Relaxed crystal structures

MgS2O7 (P21), relaxed in PBE:
{"group": "P2_1", "cell": {"a": 4.986, "b": 8.439, "c": 7.051, "beta": 106.2}, "sites": [["Mg", "2a", 0.2079, 0.25, 0.2275], ["S", "2a", 0.6164, 0.0615, 0.9953], ["S", "2a", 0.7528, 0.4834, 0.3946], ["O", "2a", 0.5667, 0.3546, 0.4151], ["O", "2a", 0.9834, 0.4337, 0.3191], ["O", "2a", 0.2848, 0.3996, 0.0134], ["O", "2a", 0.8333, 0.1823, 0.0327], ["O", "2a", 0.4235, 0.075, 0.1166], ["O", "2a", 0.1586, 0.0863, 0.4336], ["O", "2a", 0.563, 0.6105, 0.2328]]}

MgSiO3 (R-3), relaxed in PBE:
{"group": "R-3", "cell": {"a": 4.783, "c": 13.726}, "sites": [["Mg", "6c", 0, 0, 0.3608], ["Si", "6c", 0, 0, 0.1581], ["O", "18f", 0.322, 0.0368, 0.2402]]}
